Relaxed point defects in WAl2N4 (R-3)

Each is one defect in a periodic cell, named by the atoms that it adds and removes. Nearby atoms may have rearranged, and its site needn't be the most stable one. Unless it was free, the lattice is the bulk crystal's, which may come from another functional.

One interstitial H atom (Al24HN48W12, atomic moments summing to 0.9 μB), loosely relaxed in r2SCAN+rVV10:
85
Lattice="7.0527 -4.0719 6.3129 -7.0527 -4.0719 6.3129 0 -8.1438 -6.3129" pbc="T T T"
N -2.147 -9.628 -3.954
N 2.354 -9.257 -3.968
N -0.199 -5.577 -3.946
Al -1.647 -10.5 -2.369
Al 2.862 -8.377 -2.396
Al -1.21 -5.554 -2.366
N 2.312 -9.247 -0.854
Al 1.214 -10.749 -0.806
N -2.107 -9.608 -0.786
Al -2.856 -7.894 -0.791
Al 1.639 -5.796 -0.781
N -0.22 -5.561 -0.797
Al -4.18 -12.458 0.776
N -2.34 -12.206 0.793
N 4.713 -11.128 0.783
N -4.923 -10.739 0.785
N 0.216 -10.734 0.786
W -1.623 -10.488 0.787
Al 5.883 -9.68 0.774
W 2.752 -8.441 0.77
N -2.341 -7.028 0.792
N 2.058 -6.682 0.79
W -1.212 -5.558 0.786
N -2.349 -4.082 0.77
N 0.217 -2.57 0.784
Al -1.642 -2.367 0.787
N 4.761 -8.17 0.967
H 4.756 -8.175 2.026
N -0.221 -13.72 2.372
N 2.358 -12.221 2.366
W 4.201 -11.988 2.364
Al 1.222 -10.747 2.37
W -5.409 -9.865 2.362
N -2.112 -9.616 2.364
N 2.298 -9.224 2.409
N -4.704 -8.143 2.362
Al -2.863 -7.897 2.367
Al 1.629 -5.787 2.352
N -0.231 -5.548 2.373
N -4.724 -5.163 2.371
N 2.348 -4.066 2.365
W 1.22 -2.584 2.36
W -1.219 -13.709 3.945
N 4.724 -11.123 3.933
N -4.925 -10.733 3.934
Al -1.643 -10.509 3.941
N 4.717 -8.135 3.861
W 5.442 -6.399 3.945
Al -1.233 -5.528 3.947
W -4.211 -4.3 3.942
N -2.369 -4.061 3.947
N 0.207 -2.568 3.924
N -2.348 -12.226 3.984
N 0.215 -10.724 3.956
Al 2.857 -8.366 3.961
N -2.332 -7.049 3.953
N 2.116 -6.652 3.951
Al 1.666 -13.92 5.518
N -0.201 -13.732 5.509
N 2.359 -12.2 5.523
W 1.232 -10.72 5.519
N -2.152 -9.642 5.519
N 2.363 -9.25 5.525
N -4.69 -8.152 5.522
W -2.848 -7.917 5.521
Al -5.821 -6.682 5.526
W 1.615 -5.792 5.525
N -0.221 -5.541 5.521
N 4.936 -5.545 5.516
N -4.719 -5.17 5.513
N 2.336 -4.078 5.526
Al 4.168 -3.828 5.517
N 0.227 -10.694 7.093
Al -1.62 -10.473 7.09
Al 2.866 -8.385 7.106
N -2.326 -7.053 7.09
N 2.107 -6.676 7.095
Al -1.224 -5.539 7.101
Al 1.23 -10.743 8.673
N -2.086 -9.598 8.686
Al -2.873 -7.892 8.673
Al 1.641 -5.786 8.674
N 0.22 -10.735 10.259
N -2.354 -7.03 10.257
N 2.139 -6.657 10.254

One interstitial H atom (Al48HN96W24, charge +1), loosely relaxed in r2SCAN+rVV10:
169
Lattice="-7.0527 12.2157 0 7.0527 12.2157 0 0 8.1438 -12.6258" pbc="T T T"
N 4.697 16.279 -11.866
Al -1.228 10.754 -11.84
N -2.364 12.222 -11.836
N 0.215 13.726 -11.846
Al -1.649 13.932 -11.832
Al 2.858 16.041 -11.833
N -2.326 17.382 -11.842
N 2.101 17.756 -11.843
Al 5.409 17.993 -11.83
Al -1.225 18.893 -11.833
Al -4.187 20.118 -11.838
N -2.347 20.366 -11.821
N 4.72 21.454 -11.832
N -4.939 21.836 -11.832
N 0.206 21.83 -11.832
W -1.629 22.083 -11.833
W 2.844 24.198 -11.837
N -2.355 25.548 -11.831
N 2.14 25.914 -11.831
W -1.224 27.015 -11.841
N 0.219 30.005 -11.829
W 1.622 10.494 -10.261
N -0.212 10.745 -10.266
N 2.34 12.21 -10.258
Al 1.215 13.683 -10.26
N 2.324 15.191 -10.253
N -4.704 16.303 -10.253
Al -2.864 16.533 -10.262
W -5.832 17.779 -10.255
Al 1.641 18.648 -10.259
N 4.905 18.876 -10.262
N -4.696 19.246 -10.257
N 2.359 20.355 -10.259
W 4.205 20.593 -10.259
Al 1.224 21.824 -10.259
N -2.121 22.955 -10.258
N 2.334 23.333 -10.264
Al -2.873 24.674 -10.255
Al 1.643 26.798 -10.257
N -0.223 27.01 -10.267
N -2.108 14.822 -10.247
N -0.227 18.861 -10.243
N 2.1 9.612 -8.684
Al -1.218 10.749 -8.681
N -2.34 12.222 -8.681
N 0.213 13.686 -8.676
W -1.623 13.938 -8.679
W 2.844 16.052 -8.683
N 4.689 16.292 -8.684
N -2.356 17.406 -8.674
N -6.842 17.804 -8.686
N 2.142 17.768 -8.681
Al 5.399 18.003 -8.679
W -1.225 18.87 -8.671
Al -4.2 20.127 -8.689
N 4.732 21.453 -8.689
N 0.219 21.853 -8.673
Al -1.644 22.066 -8.683
Al 2.874 24.19 -8.688
N -2.332 25.523 -8.669
N 2.115 25.906 -8.676
Al -1.225 27.041 -8.682
N -2.362 20.351 -8.606
Al 1.634 10.513 -7.117
N -0.219 10.703 -7.093
N 2.361 12.212 -7.093
W 4.203 12.447 -7.099
Al 1.221 13.682 -7.099
W -5.427 14.562 -7.103
N -2.111 14.811 -7.103
N 2.335 15.188 -7.108
N -4.706 16.282 -7.101
Al -2.869 16.518 -7.104
Al -5.852 17.725 -7.107
Al 1.669 18.65 -7.104
N -0.202 18.842 -7.11
N 4.94 18.891 -7.092
N -4.747 19.27 -7.084
N 2.36 20.372 -7.103
Al 4.199 20.609 -7.105
W 1.232 21.848 -7.108
N -2.155 22.934 -7.102
N 2.362 23.314 -7.112
N -0.209 27.034 -7.108
N 0.212 5.546 -5.522
N -2.355 9.257 -5.517
N 2.131 9.618 -5.524
W -1.224 10.724 -5.522
Al -4.191 11.965 -5.522
N -2.354 12.2 -5.52
N 4.736 13.307 -5.536
N -4.944 13.678 -5.534
N 0.218 13.714 -5.516
Al -1.645 13.915 -5.525
Al 5.842 14.822 -5.523
Al 2.872 16.037 -5.527
N 4.711 16.291 -5.526
N -2.349 17.391 -5.524
N 2.126 17.76 -5.518
W 5.422 18.008 -5.523
Al -1.167 18.824 -5.535
W -4.266 20.116 -5.529
N 0.237 21.871 -5.526
Al -1.59 22.138 -5.531
N -2.305 20.363 -5.329
H -2.288 20.354 -4.256
N -2.119 6.666 -3.95
N 2.282 7.072 -3.972
N 2.357 12.222 -3.954
Al 1.2 5.502 -3.942
Al -2.865 8.387 -3.939
Al 1.635 10.521 -3.935
N -0.22 10.71 -3.949
N -4.727 11.122 -3.935
Al 4.188 12.48 -3.945
W 1.222 13.703 -3.946
Al -5.407 14.564 -3.949
N -2.139 14.804 -3.948
N 6.841 14.784 -3.939
N 2.357 15.168 -3.95
N -4.687 16.28 -3.946
W -2.845 16.514 -3.946
W 1.64 18.631 -3.942
N -0.205 18.86 -3.942
N 2.347 20.349 -3.937
Al 1.234 21.826 -3.941
N -2.086 22.981 -3.933
N -2.349 20.354 -2.475
N 0.213 5.574 -2.363
Al -1.653 5.777 -2.365
Al 2.847 7.913 -2.352
N -2.331 9.241 -2.36
N 2.117 9.622 -2.368
Al -1.227 10.754 -2.367
W -4.206 11.984 -2.364
N -2.361 12.223 -2.362
N 4.701 13.327 -2.358
N -4.906 13.7 -2.363
N 0.217 13.724 -2.376
Al -1.643 13.93 -2.36
W 5.834 14.798 -2.367
Al 2.866 16.031 -2.362
N 4.703 16.272 -2.368
N -2.341 17.382 -2.376
N 2.12 17.75 -2.373
Al -1.209 18.869 -2.358
N 0.211 21.833 -2.358
W -1.617 22.097 -2.365
N -0.218 2.575 -0.794
W 1.218 5.56 -0.79
N -2.142 6.662 -0.791
N 2.357 7.028 -0.796
W -2.844 8.377 -0.788
W 1.619 10.493 -0.787
N -0.215 10.745 -0.789
N 4.932 10.734 -0.797
N -4.72 11.12 -0.793
N 2.336 12.207 -0.786
Al 4.175 12.464 -0.783
Al 1.214 13.685 -0.789
Al -5.409 14.58 -0.788
N -2.111 14.822 -0.78
N 2.324 15.19 -0.78
N -4.707 16.3 -0.789
Al -2.868 16.531 -0.785
Al 1.651 18.642 -0.789
N -0.214 18.85 -0.785
N 2.362 20.352 -0.791
Al 1.233 21.821 -0.778

One interstitial H atom (Al48HN96W24, charge -1), loosely relaxed in r2SCAN+rVV10:
169
Lattice="-7.0527 12.2157 0 7.0527 12.2157 0 0 8.1438 -12.6258" pbc="T T T"
N 0.293 30.144 -12.004
Al -1.23 10.755 -11.843
N -2.358 12.232 -11.837
N 0.214 13.742 -11.833
Al -1.649 13.946 -11.828
Al 2.893 16.052 -11.829
N 4.733 16.268 -11.844
N -2.354 17.381 -11.838
N 2.11 17.755 -11.841
Al 5.515 17.983 -11.79
Al -1.238 18.885 -11.833
Al -4.227 20.087 -11.813
N -2.369 20.356 -11.824
N 4.702 21.476 -11.843
N -4.946 21.831 -11.836
N 0.193 21.832 -11.843
W -1.648 22.07 -11.84
W 2.85 24.201 -11.843
N -2.378 25.531 -11.842
N 2.15 25.916 -11.843
W -1.224 26.981 -11.849
W 1.617 10.484 -10.259
N -0.219 10.737 -10.265
N 2.33 12.205 -10.255
Al 1.228 13.696 -10.259
N -2.142 14.838 -10.25
N 2.351 15.195 -10.251
N -4.789 16.294 -10.256
Al -2.95 16.546 -10.262
W -5.995 17.729 -10.255
Al 1.64 18.654 -10.263
N -0.229 18.842 -10.254
N 4.866 18.928 -10.264
N -4.819 19.234 -10.266
N 2.332 20.37 -10.261
W 4.178 20.626 -10.261
Al 1.202 21.834 -10.263
N -2.132 22.949 -10.267
N 2.324 23.342 -10.27
Al -2.882 24.668 -10.259
Al 1.63 26.778 -10.26
N -0.237 26.923 -10.271
H -0.659 29.396 -10.245
N 2.099 9.604 -8.686
Al -1.221 10.75 -8.678
N -2.335 12.234 -8.688
N 0.213 13.712 -8.684
W -1.627 13.955 -8.688
W 2.869 16.068 -8.679
N 4.709 16.309 -8.664
N -2.383 17.4 -8.684
N 2.14 17.774 -8.685
Al 5.517 18.005 -8.723
W -1.242 18.863 -8.688
Al -4.236 20.078 -8.707
N -2.38 20.334 -8.702
N 4.713 21.473 -8.681
N 0.199 21.864 -8.68
Al -1.671 22.05 -8.685
Al 2.878 24.194 -8.693
N -2.343 25.525 -8.679
N 2.129 25.91 -8.673
Al -1.229 27.037 -8.685
N -6.758 17.958 -8.508
Al 1.654 10.501 -7.105
N -0.208 10.71 -7.099
N 2.359 12.216 -7.107
W 4.205 12.452 -7.103
Al 1.23 13.692 -7.108
W -5.422 14.571 -7.102
N -2.105 14.82 -7.107
N 2.345 15.196 -7.114
N -4.693 16.279 -7.058
Al -2.86 16.535 -7.095
Al 1.645 18.657 -7.113
N -0.223 18.862 -7.121
N 4.944 18.886 -7.097
N -4.644 19.281 -7.053
N 2.35 20.377 -7.109
Al 4.197 20.596 -7.11
W 1.223 21.858 -7.119
N -2.15 22.948 -7.109
N 2.357 23.324 -7.121
N -0.208 27.025 -7.111
Al -5.77 17.791 -7.018
N 0.229 5.57 -5.471
N -2.344 9.261 -5.527
N 2.161 9.645 -5.516
W -1.213 10.728 -5.53
Al -4.181 11.974 -5.539
N -2.342 12.209 -5.54
N 4.735 13.311 -5.533
N -4.941 13.684 -5.532
N 0.227 13.724 -5.524
Al -1.636 13.926 -5.53
Al 5.842 14.824 -5.524
Al 2.887 16.052 -5.538
N 4.724 16.298 -5.526
N -2.319 17.395 -5.518
N 2.116 17.763 -5.531
W 5.442 18.019 -5.531
Al -1.209 18.906 -5.528
W -4.167 20.151 -5.496
N -2.322 20.385 -5.497
N 0.227 21.896 -5.547
Al -1.632 22.098 -5.515
N -2.118 6.672 -3.954
Al -2.86 8.39 -3.951
N -0.206 10.721 -3.958
N -4.704 11.13 -3.957
W 1.232 13.717 -3.951
N -2.131 14.815 -3.958
N 2.368 15.182 -3.96
W 1.639 18.64 -3.955
N -0.197 18.886 -3.952
N 2.352 20.36 -3.966
Al 1.239 21.842 -3.975
Al 1.246 5.554 -3.914
N 2.364 7.056 -3.929
Al 1.657 10.518 -3.942
N 2.359 12.238 -3.942
Al 4.198 12.468 -3.945
Al -5.4 14.581 -3.949
N 6.844 14.774 -3.939
N -4.681 16.29 -3.936
W -2.835 16.529 -3.948
N -2.102 22.977 -3.929
Al -1.642 5.784 -2.374
Al 2.891 7.913 -2.353
N -2.311 9.243 -2.374
N 2.116 9.623 -2.358
Al -1.209 10.757 -2.375
W -4.17 12.007 -2.393
N -2.325 12.236 -2.397
N 4.702 13.331 -2.359
N -4.895 13.715 -2.367
N 0.229 13.747 -2.379
Al -1.631 13.946 -2.372
W 5.836 14.796 -2.368
Al 2.872 16.042 -2.372
N 4.71 16.278 -2.369
N -2.314 17.383 -2.375
N 2.126 17.756 -2.386
Al -1.206 18.897 -2.368
N -2.323 20.371 -2.358
N 0.233 21.855 -2.407
W -1.606 22.093 -2.356
N 0.223 5.59 -2.347
Al 1.291 21.855 -0.864
N -0.215 2.572 -0.795
W 1.225 5.577 -0.775
N -2.128 6.667 -0.794
N 2.365 7.038 -0.782
W -2.834 8.381 -0.801
W 1.625 10.494 -0.783
N -0.216 10.74 -0.786
N 4.942 10.731 -0.785
N -4.637 11.134 -0.834
N 2.341 12.211 -0.786
Al 4.189 12.444 -0.782
Al 1.22 13.687 -0.79
Al -5.403 14.583 -0.789
N -2.124 14.814 -0.787
N 2.326 15.199 -0.788
N -4.708 16.307 -0.787
Al -2.871 16.529 -0.8
Al 1.653 18.645 -0.803
N -0.206 18.823 -0.788
N 2.383 20.346 -0.837

One interstitial H atom (Al24HN48W12, charge +1), loosely relaxed in HSE06:
85
Lattice="7.0527 -4.0719 6.3129 -7.0527 -4.0719 6.3129 0 -8.1438 -6.3129" pbc="T T T"
N -2.144 -9.628 -3.958
N 2.357 -9.26 -3.951
N -0.2 -5.567 -3.953
Al -1.649 -10.505 -2.369
Al 2.858 -8.38 -2.378
Al -1.212 -5.56 -2.369
Al 1.201 -10.773 -0.795
N -2.111 -9.618 -0.78
N 2.311 -9.225 -0.765
Al -2.861 -7.901 -0.793
Al 1.639 -5.77 -0.807
N -0.223 -5.587 -0.785
Al -4.182 -12.458 0.78
N -2.342 -12.207 0.797
N 4.711 -11.128 0.792
N -4.938 -10.737 0.798
N 0.201 -10.743 0.788
W -1.631 -10.496 0.785
Al 5.879 -9.679 0.771
W 2.774 -8.38 0.788
N -2.351 -7.029 0.791
N 2.133 -6.667 0.787
W -1.228 -5.567 0.781
N -2.349 -4.088 0.755
N 0.228 -2.56 0.799
Al -1.639 -2.374 0.785
N 4.738 -8.141 0.982
H 4.756 -8.148 2.055
N 2.28 -9.207 2.33
N -0.232 -5.576 2.347
N -0.227 -13.714 2.381
N 2.369 -12.22 2.362
W 4.208 -11.997 2.364
Al 1.202 -10.784 2.364
W -5.418 -9.868 2.365
N -2.112 -9.628 2.355
N -4.71 -8.157 2.369
Al -2.867 -7.907 2.368
Al 1.63 -5.761 2.374
N -4.723 -5.159 2.374
N 2.348 -4.054 2.362
W 1.223 -2.575 2.365
N 4.71 -8.141 3.822
W -1.221 -13.709 3.946
N 4.72 -11.131 3.924
N -4.945 -10.744 3.934
Al -1.647 -10.513 3.941
Al 2.853 -8.365 3.949
N 2.105 -6.66 3.949
W 5.444 -6.404 3.939
Al -1.232 -5.537 3.938
W -4.206 -4.3 3.938
N -2.367 -4.069 3.937
N 0.22 -2.553 3.928
N -2.356 -12.233 4.019
N 0.223 -10.714 3.957
N -2.328 -7.065 3.959
Al 1.663 -13.923 5.518
N -0.211 -13.732 5.504
N 2.351 -12.198 5.518
W 1.235 -10.723 5.515
N -2.153 -9.637 5.519
N 2.362 -9.26 5.503
N -4.684 -8.143 5.527
W -2.845 -7.915 5.522
Al -5.818 -6.672 5.529
W 1.615 -5.794 5.522
N 4.944 -5.558 5.503
N -0.211 -5.54 5.513
N -4.719 -5.155 5.506
N 2.339 -4.084 5.522
Al 4.176 -3.839 5.52
N 0.242 -10.694 7.086
Al -1.593 -10.44 7.092
Al 2.863 -8.389 7.098
N -2.318 -7.061 7.083
N 2.096 -6.675 7.083
Al -1.22 -5.538 7.099
Al 1.235 -10.746 8.678
N -2.083 -9.597 8.695
Al -2.87 -7.883 8.677
Al 1.643 -5.788 8.675
N 0.211 -10.74 10.263
N -2.351 -7.024 10.265
N 2.148 -6.663 10.256

One interstitial H atom (Al24HN48W12, atomic moments summing to 0.9 μB), loosely relaxed in HSE06:
85
Lattice="7.0527 -4.0719 6.3129 -7.0527 -4.0719 6.3129 0 -8.1438 -6.3129" pbc="T T T"
N -2.149 -9.625 -3.956
N 2.351 -9.257 -3.973
N -0.194 -5.578 -3.948
Al -1.648 -10.502 -2.37
Al 2.864 -8.376 -2.398
Al -1.212 -5.552 -2.367
N 2.315 -9.248 -0.862
Al 1.217 -10.748 -0.806
N -2.103 -9.613 -0.78
Al -2.856 -7.895 -0.791
Al 1.64 -5.796 -0.777
N -0.226 -5.562 -0.792
Al -4.178 -12.452 0.773
N -2.336 -12.203 0.79
N 4.721 -11.145 0.792
N -4.932 -10.733 0.794
N 0.214 -10.735 0.791
W -1.614 -10.493 0.783
Al 5.879 -9.682 0.773
W 2.754 -8.444 0.767
N -2.34 -7.026 0.794
N 2.054 -6.674 0.792
W -1.213 -5.56 0.782
N -2.346 -4.087 0.77
N 0.225 -2.562 0.795
Al -1.639 -2.37 0.786
N 4.766 -8.172 0.97
H 4.759 -8.177 2.025
Al 1.625 -5.785 2.349
N -0.228 -13.73 2.378
N 2.363 -12.221 2.369
W 4.2 -11.989 2.366
Al 1.231 -10.741 2.375
W -5.413 -9.86 2.366
N -2.103 -9.622 2.353
N 2.298 -9.216 2.415
N -4.707 -8.144 2.362
Al -2.864 -7.903 2.368
N -0.243 -5.552 2.363
N -4.726 -5.154 2.377
N 2.341 -4.057 2.368
W 1.224 -2.579 2.364
W -1.225 -13.713 3.943
N 4.729 -11.132 3.927
N -4.93 -10.726 3.925
Al -1.639 -10.513 3.938
N 4.721 -8.129 3.868
W 5.446 -6.403 3.94
Al -1.24 -5.53 3.944
W -4.213 -4.296 3.941
N -2.377 -4.062 3.946
N 0.21 -2.566 3.917
N -2.343 -12.232 3.977
N 0.224 -10.72 3.969
Al 2.858 -8.358 3.961
N -2.333 -7.061 3.961
N 2.105 -6.644 3.962
Al 1.662 -13.914 5.521
N -0.209 -13.741 5.5
N 2.356 -12.193 5.525
W 1.236 -10.716 5.523
N -2.148 -9.637 5.515
N 2.359 -9.251 5.525
N -4.684 -8.149 5.519
W -2.85 -7.922 5.523
Al -5.818 -6.68 5.528
W 1.608 -5.79 5.528
N -0.222 -5.546 5.517
N 4.945 -5.549 5.507
N -4.723 -5.156 5.504
N 2.331 -4.086 5.528
Al 4.165 -3.834 5.519
N 0.233 -10.686 7.085
Al -1.622 -10.477 7.089
Al 2.868 -8.383 7.106
N -2.327 -7.061 7.084
N 2.099 -6.674 7.09
Al -1.226 -5.541 7.1
Al 1.23 -10.741 8.673
N -2.079 -9.599 8.692
Al -2.877 -7.894 8.673
Al 1.64 -5.784 8.674
N 0.218 -10.729 10.262
N -2.349 -7.032 10.259
N 2.14 -6.659 10.258

One interstitial H atom (Al24HN48W12, charge -1), loosely relaxed in HSE06:
85
Lattice="7.0527 -4.0719 6.3129 -7.0527 -4.0719 6.3129 0 -8.1438 -6.3129" pbc="T T T"
N -2.185 -9.583 -3.96
N 2.239 -9.282 -3.958
N -0.213 -5.571 -3.952
Al -1.534 -10.506 -2.416
Al 2.814 -8.439 -2.395
Al -1.222 -5.552 -2.365
N 0.295 -10.541 -2.205
N -2.128 -9.646 -0.783
Al -2.878 -7.933 -0.802
Al 1.649 -5.799 -0.799
N -0.215 -5.629 -0.783
Al 1.273 -10.724 -0.708
N 2.398 -9.224 -0.732
N 0.3 -2.442 0.626
Al -4.224 -12.496 0.805
N -2.368 -12.226 0.804
N 4.705 -11.118 0.794
N -4.964 -10.754 0.789
N 0.197 -10.73 0.832
W -1.641 -10.514 0.779
Al 5.824 -9.617 0.783
W 2.881 -8.359 0.812
N 4.722 -8.126 0.818
N -2.376 -7.056 0.781
N 2.161 -6.658 0.793
W -1.229 -5.61 0.776
N -2.315 -4.109 0.769
Al -1.531 -2.394 0.832
N -2.138 -9.642 2.349
N -0.241 -5.667 2.345
N 2.333 -12.211 2.376
W 4.179 -11.967 2.368
Al 1.214 -10.734 2.393
W -5.436 -9.887 2.362
N 2.341 -9.229 2.372
N -4.728 -8.168 2.355
Al -2.885 -7.923 2.364
Al 1.628 -5.8 2.373
N 4.912 -5.529 2.392
N -4.688 -5.167 2.363
N 2.258 -4.066 2.379
H -0.627 -3.193 2.38
W 1.057 -2.631 2.37
W -1.251 -13.733 3.94
N -2.38 -12.26 3.925
N 4.709 -11.125 3.943
N -4.95 -10.764 3.928
Al -1.675 -10.539 3.937
N 4.731 -8.132 3.948
N -2.33 -7.075 3.948
W 5.44 -6.411 3.948
Al -1.23 -5.552 3.936
W -4.162 -4.28 3.921
N -2.328 -4.056 3.939
N 0.201 -10.7 3.97
Al 2.892 -8.38 3.951
N 2.11 -6.673 3.968
Al -5.764 -6.651 5.445
Al 1.635 -13.929 5.517
N -0.24 -13.735 5.5
N 2.326 -12.202 5.524
W 1.219 -10.713 5.522
N -2.146 -9.638 5.517
N 2.357 -9.259 5.515
N -4.676 -8.166 5.474
W -2.845 -7.928 5.516
W 1.614 -5.803 5.535
N -0.222 -5.573 5.523
N 4.952 -5.572 5.521
N -4.64 -5.155 5.467
Al 4.186 -3.863 5.539
N 2.342 -4.101 5.574
N 0.222 -10.673 7.085
Al -1.643 -10.481 7.121
Al 2.895 -8.387 7.095
N -2.356 -7.075 7.096
N 2.094 -6.688 7.095
Al -1.247 -5.557 7.105
Al 1.24 -10.735 8.655
Al -2.953 -7.899 8.684
Al 1.633 -5.783 8.678
N -0.241 -5.613 8.692
N 0.222 -10.711 10.216
N -2.385 -7.046 10.266
N 2.141 -6.66 10.255
